Relaxed structures: Fm-3m LaTe(100) on P42/mnm IrO2(110)

2 cells of LaTe(100) on 2 of IrO2(110), with [010] along [001]; the film is strained by −2.2% and −2.3% in the plane and +0.7% along its normal. The learned potential PET-MAD placed the film on the substrate, for up to three pairs of terminations. DFT then relaxed up to 6 Å on each side of the interface, with the rest of the substrate held and the rest of the film rigid, and the same atoms of each slab alone.

The interface (16 Ir, 8 La, 32 O and 8 Te atoms), relaxed in r2SCAN+rVV10:
64
Lattice="6.3177 0 0 0 6.3217 0 0 0 38.4" pbc="T T F"
O 0 0.018 6.921
O 3.158 0.018 6.921
O 1.579 1.975 8.034
O 4.738 1.975 8.034
O 1.58 4.38 8.028
O 4.739 4.38 8.028
Ir 1.58 0.017 8.068
Ir 4.739 0.017 8.068
Ir 0 3.179 8.154
Ir 3.159 3.179 8.154
O 3.158 0.012 9.32
O 6.317 0.012 9.32
O 0 3.142 10.071
O 3.158 3.142 10.071
O 1.579 1.211 11.266
O 4.738 1.211 11.266
Ir 1.579 3.159 11.269
Ir 4.738 3.159 11.269
O 1.58 5.105 11.257
O 4.739 5.105 11.257
Ir 0 6.32 11.264
Ir 3.159 6.32 11.264
O 0 3.161 12.489
O 3.159 3.161 12.489
O 0 0 13.232
O 3.159 0 13.232
Ir 4.738 0.003 14.443
O 1.579 1.947 14.448
O 4.738 1.951 14.439
Ir 0 3.161 14.447
Ir 3.159 3.161 14.447
O 1.579 4.371 14.446
Ir 1.579 6.319 14.443
O 4.738 4.375 14.453
O 0 0.006 15.634
O 3.159 0.006 15.634
O 3.157 3.154 16.407
O 6.317 3.154 16.407
Ir 1.578 3.066 17.622
Ir 4.737 3.227 17.622
Ir 3.156 6.305 17.712
Ir 6.316 6.305 17.71
O 1.578 1.141 17.764
O 4.737 1.238 17.757
O 1.578 5.054 17.77
O 4.737 5.15 17.767
O 3.158 3.142 18.93
O 6.316 3.142 18.93
La 4.738 1.645 20.125
La 1.579 4.621 20.139
Te 1.58 1.435 21.5
Te 4.738 4.832 21.503
La 1.598 1.541 24.559
La 4.756 4.717 24.56
Te 4.756 1.556 24.797
Te 1.597 4.702 24.797
Te 1.597 1.549 27.913
Te 4.756 4.71 27.913
La 4.756 1.55 28.111
La 1.597 4.71 28.111
La 1.593 1.558 31.009
La 4.752 4.719 31.009
Te 4.753 1.557 31.475
Te 1.594 4.718 31.475

The strained slab of Fm-3m LaTe(100) alone (8 La and 8 Te atoms), relaxed in r2SCAN+rVV10:
16
Lattice="6.3177 0 0 0 6.3217 0 0 0 24" pbc="T T F"
Te 1.608 1.55 6.787
Te 4.767 4.711 6.787
La 4.768 1.55 7.337
La 1.609 4.711 7.337
La 1.61 1.55 10.114
La 4.769 4.711 10.114
Te 4.769 1.55 10.504
Te 1.61 4.711 10.504
Te 1.609 1.549 13.534
Te 4.768 4.71 13.534
La 4.768 1.549 13.732
La 1.609 4.71 13.732
La 1.606 1.557 16.63
La 4.764 4.718 16.63
Te 4.765 1.556 17.095
Te 1.606 4.717 17.095
